Relaxed surfaces of Ba2SiO4 (Pnma)

Miller indices refer to the conventional cell with roughly a = 7.5 Å, b = 5.8 Å, c = 10.2 Å. A slab's termination, or an adsorbate's site, needn't be the most stable one. Unless it was free, the lattice is the bulk crystal's, which may come from another functional.

A (010) slab (24 Ba, 48 O and 12 Si atoms), relaxed in r2SCAN with the first 32 atoms held:
84
Lattice="7.5233 0 0 0 10.2598 0 0 0 32.9903" pbc="T T F"
O 5.213 6.668 13.484
O 1.451 8.722 13.484
O 6.072 1.538 13.703
O 2.31 3.592 13.703
Si 5.478 0.815 15.044
Ba 1.213 0.867 15.044
O 3.849 0.861 15.044
O 0.087 4.268 15.044
Si 1.716 4.315 15.044
Ba 4.975 4.263 15.044
O 2.301 5.857 15.044
Ba 7.458 7.123 15.044
Ba 3.696 8.266 15.044
O 6.063 9.533 15.044
O 6.072 1.538 16.385
O 2.31 3.592 16.385
O 5.213 6.668 16.605
O 1.451 8.722 16.605
O 1.46 0.727 17.946
Ba 3.827 1.993 17.946
Ba 0.065 3.137 17.946
O 5.222 4.403 17.946
Si 5.807 5.945 17.946
Ba 2.549 5.997 17.946
O 7.436 5.991 17.946
Si 2.046 9.445 17.946
O 3.674 9.398 17.946
Ba 6.31 9.393 17.946
O 5.213 6.668 19.287
O 1.451 8.722 19.287
O 6.072 1.538 19.507
O 2.31 3.592 19.507
O 6.333 1.477 8.06
O 2.571 3.653 8.06
Ba 1.328 1.499 8.898
Ba 5.089 3.631 8.898
Si 5.589 0.651 9.235
O 3.944 0.765 9.17
O 0.182 4.365 9.17
Si 1.827 4.479 9.235
O 2.28 6.047 9.368
O 6.041 9.342 9.368
Ba 7.42 7.077 9.504
Ba 3.659 8.312 9.504
O 6.052 1.435 10.631
O 2.291 3.695 10.631
O 5.173 6.65 10.796
O 1.411 8.739 10.796
Ba 3.821 2 12.13
Ba 0.059 3.13 12.13
Si 5.784 5.927 12.137
O 7.415 6.015 12.08
O 3.653 9.375 12.08
Si 2.022 9.462 12.137
O 1.467 0.747 12.187
O 5.229 4.383 12.187
Ba 2.591 5.925 12.174
Ba 6.352 9.465 12.174
Ba 1.171 0.795 20.816
Ba 4.933 4.335 20.816
O 2.295 5.877 20.803
O 6.056 9.513 20.803
Si 5.501 0.797 20.853
O 3.87 0.885 20.91
O 0.109 4.245 20.91
Si 1.74 4.332 20.853
Ba 7.464 7.13 20.86
Ba 3.702 8.26 20.86
O 6.112 1.52 22.194
O 2.35 3.609 22.194
O 5.233 6.565 22.36
O 1.471 8.825 22.36
Ba 3.865 1.948 23.486
Ba 0.103 3.182 23.486
O 1.482 0.917 23.622
O 5.244 4.212 23.622
Si 5.696 5.781 23.755
O 7.341 5.895 23.821
O 3.579 9.495 23.821
Si 1.934 9.609 23.755
Ba 2.434 6.628 24.092
Ba 6.196 8.761 24.092
O 4.952 6.607 24.93
O 1.19 8.783 24.93
